Relaxed structures: Pm-3m KZnF3(110) on P4mm BaTiO3(110)

1 cell of KZnF3(110) on 1 of BaTiO3(110), with [001] along [001]; the film is strained by +0.1% and −1.4% in the plane and +0.8% along its normal. The learned potential PET-MAD placed the film on the substrate, for up to three pairs of terminations. DFT then relaxed up to 6 Å on each side of the interface, with the rest of the substrate held and the rest of the film rigid, and the same atoms of each slab alone.

The interface (7 Ba, 21 F, 7 K, 21 O, 7 Ti and 7 Zn atoms), relaxed in r2SCAN+rVV10:
70
Lattice="4.0379 0 0 0 5.6231 0 0 0 53.76" pbc="T T F"
O 1.973 1.396 7.218
Ba 4.036 5.618 8.239
O 3.964 2.929 8.4
Ti 2.059 2.592 8.481
O 1.956 4.353 9.724
O 1.985 1.456 9.888
Ba 0.016 2.79 11.238
Ti 2.103 5.542 11.194
O 3.947 5.612 11.192
O 1.974 1.406 12.62
O 1.974 4.217 12.62
Ba 0.013 0 14.026
Ti 2.087 2.812 14.026
O 3.953 2.812 14.026
O 1.974 1.406 15.431
O 1.974 4.217 15.431
Ti 2.087 0 16.837
O 3.953 0 16.837
Ba 0.013 2.812 16.837
O 1.974 1.406 18.243
O 1.974 4.217 18.243
Ba 0.013 0 19.649
Ti 2.087 2.812 19.649
O 3.953 2.812 19.649
O 1.968 1.448 21.047
O 1.976 4.25 21.063
O 3.946 0.029 22.472
Ba 0.014 2.811 22.457
Ti 2.094 5.578 22.462
O 1.974 1.457 23.87
O 1.961 4.306 23.871
O 3.945 2.882 25.25
Ba 0.002 0.001 25.318
Ti 2.094 2.706 25.252
O 1.968 1.51 26.621
F 1.973 4.272 26.675
F 4.004 0.096 28.15
Zn 1.987 0.277 28.121
K 4.015 2.975 28.186
F 1.986 4.474 29.544
F 1.989 1.641 29.608
K 4.008 0.257 31.012
Zn 1.989 3.088 31.002
F 4.008 3.081 31.01
F 1.989 1.681 32.435
F 1.989 4.492 32.435
Zn 1.989 0.275 33.873
F 4.008 0.275 33.873
K 4.008 3.087 33.873
F 1.989 1.681 35.311
F 1.989 4.492 35.311
K 4.008 0.275 36.749
Zn 1.989 3.087 36.749
F 4.008 3.087 36.749
F 1.989 1.681 38.187
F 1.989 4.492 38.187
Zn 1.989 0.275 39.625
F 4.008 0.275 39.625
K 4.008 3.087 39.625
F 1.989 1.681 41.063
F 1.989 4.492 41.063
K 4.008 0.241 42.473
Zn 1.989 3.086 42.507
F 4.01 3.11 42.501
F 1.989 1.533 43.759
F 1.987 4.344 44.106
Zn 1.988 0.293 45.316
F 4.006 0.003 45.368
K 4.005 2.899 45.437
F 1.986 1.707 46.537

The strained slab of Pm-3m KZnF3(110) alone (21 F, 7 K and 7 Zn atoms), relaxed in r2SCAN+rVV10:
35
Lattice="4.0379 0 0 0 5.6231 0 0 0 33.6" pbc="T T F"
F 1.988 4.48 7.03
K 4.007 3.273 8.091
Zn 1.988 0.269 8.248
F 4.008 0.553 8.19
F 1.988 1.857 9.432
F 1.988 4.66 9.806
Zn 1.989 3.099 11.043
K 4.008 0.317 11.086
F 4.008 3.07 11.05
F 1.99 1.693 12.489
F 1.99 4.504 12.489
Zn 1.99 0.287 13.927
F 4.008 0.287 13.927
K 4.008 3.098 13.927
F 1.99 1.693 15.365
F 1.99 4.504 15.365
K 4.008 0.287 16.802
Zn 1.99 3.098 16.802
F 4.008 3.098 16.802
F 1.99 1.693 18.24
F 1.99 4.504 18.24
Zn 1.99 0.287 19.678
F 4.008 0.287 19.678
K 4.008 3.098 19.678
F 1.99 1.693 21.116
F 1.99 4.504 21.116
K 4.009 0.253 22.527
Zn 1.99 3.098 22.561
F 4.011 3.122 22.555
F 1.99 1.545 23.812
F 1.988 4.356 24.16
F 4.007 0.014 25.422
Zn 1.989 0.305 25.37
K 4.005 2.911 25.491
F 1.987 1.719 26.591
